Relaxed crystal structures

Sc4Ta2C5 (P-3m1), relaxed in r2SCAN:
{"group": "P-3m1", "cell": {"a": 3.228, "c": 16.064}, "sites": [["Sc", "2d", "1/3", "2/3", 0.0825], ["Sc", "2d", "2/3", "1/3", 0.4068], ["Ta", "2c", 0, 0, 0.2462], ["C", "1a", 0, 0, 0], ["C", "2d", "2/3", "1/3", 0.1757], ["C", "2d", "1/3", "2/3", 0.3305]]}

Sc4Ta2C4O (P-3m1), relaxed in r2SCAN:
{"group": "P-3m1", "cell": {"a": 3.2, "c": 15.888}, "sites": [["Sc", "2d", "1/3", "2/3", 0.0869], ["Sc", "2d", "2/3", "1/3", 0.4066], ["Ta", "2c", 0, 0, 0.2469], ["O", "1a", 0, 0, 0], ["C", "2d", "2/3", "1/3", 0.1666], ["C", "2d", "1/3", "2/3", 0.3275]]}

Sc4Nb2C5 (P-3m1), relaxed in r2SCAN:
{"group": "P-3m1", "cell": {"a": 3.236, "c": 16.076}, "sites": [["Sc", "2d", "1/3", "2/3", 0.0825], ["Sc", "2d", "2/3", "1/3", 0.4067], ["Nb", "2c", 0, 0, 0.246], ["C", "1a", 0, 0, 0], ["C", "2d", "2/3", "1/3", 0.1748], ["C", "2d", "1/3", "2/3", 0.3311]]}

Sc4Ta2C5 (P1), relaxed in r2SCAN:
{"group": "P1", "cell": {"a": 5.627, "b": 5.618, "c": 5.667, "alpha": 100.38, "beta": 99.4, "gamma": 119.79}, "sites": [["Sc", "1a", 0, 0, 0], ["Sc", "1a", 0.1643, 0.8545, 0.4997], ["Sc", "1a", 0.5228, 0.5108, 0.5063], ["Sc", "1a", 0.8234, 0.1634, 0.5178], ["Ta", "1a", 0.3539, 0.706, 0.9816], ["Ta", "1a", 0.634, 0.3467, 0.9898], ["C", "1a", 0.266, 0.2761, 0.7636], ["C", "1a", 0.4271, 0.0928, 0.2352], ["C", "1a", 0.5739, 0.9306, 0.7645], ["C", "1a", 0.7345, 0.7453, 0.239], ["C", "1a", 0.9257, 0.5855, 0.7688]]}

Sc4Ta2C5 (P-3m1), relaxed in r2SCAN:
{"group": "P-3m1", "cell": {"a": 3.227, "c": 32.115}, "sites": [["Sc", "2d", "1/3", "2/3", 0.0421], ["Sc", "2d", "2/3", "1/3", 0.2059], ["Sc", "2c", 0, 0, 0.3673], ["Sc", "2d", "2/3", "1/3", 0.461], ["Ta", "2c", 0, 0, 0.1245], ["Ta", "2d", "1/3", "2/3", 0.287], ["C", "1a", 0, 0, 0], ["C", "2d", "2/3", "1/3", 0.0872], ["C", "2d", "1/3", "2/3", 0.1636], ["C", "2c", 0, 0, 0.2511], ["C", "2d", "2/3", "1/3", 0.3287], ["C", "1b", 0, 0, 0.5]]}

Lu4Hf2C5 (P-3m1), relaxed in r2SCAN:
{"group": "P-3m1", "cell": {"a": 3.392, "c": 17}, "sites": [["Lu", "2d", "1/3", "2/3", 0.0842], ["Lu", "2d", "2/3", "1/3", 0.3981], ["Hf", "2c", 0, 0, 0.2429], ["C", "1a", 0, 0, 0], ["C", "2d", "2/3", "1/3", 0.1725], ["C", "2d", "1/3", "2/3", 0.3279]]}

Lu4Hf2C4O (P-3m1), relaxed in r2SCAN:
{"group": "P-3m1", "cell": {"a": 3.374, "c": 16.771}, "sites": [["Lu", "2d", "1/3", "2/3", 0.0857], ["Lu", "2d", "2/3", "1/3", 0.4008], ["Hf", "2c", 0, 0, 0.243], ["O", "1a", 0, 0, 0], ["C", "2d", "2/3", "1/3", 0.1654], ["C", "2d", "1/3", "2/3", 0.3259]]}

Sc4Ta2C5 (C2/m), relaxed in r2SCAN:
{"group": "C2/m", "cell": {"a": 5.667, "b": 9.751, "c": 16.934, "beta": 109.86}, "sites": [["Ta", "4i", 0.7179, 0, 0.0902], ["Ta", "8j", 0.7047, 0.1866, 0.2439], ["Sc", "8j", 0.2371, 0.1712, 0.0807], ["Sc", "4i", 0.2494, 0, 0.2454], ["Sc", "4i", 0.7423, 0, 0.4214], ["Sc", "8j", 0.2601, 0.1737, 0.4212], ["C", "4g", 0, 0.3442, 0], ["C", "4i", 0.5056, 0, 0.1671], ["C", "8j", -0.0243, 0.1652, 0.1671], ["C", "8j", 0.9823, 0.3244, 0.3225], ["C", "2d", 0, 0.5, 0.5], ["C", "4h", 0, 0.1639, 0.5]]}
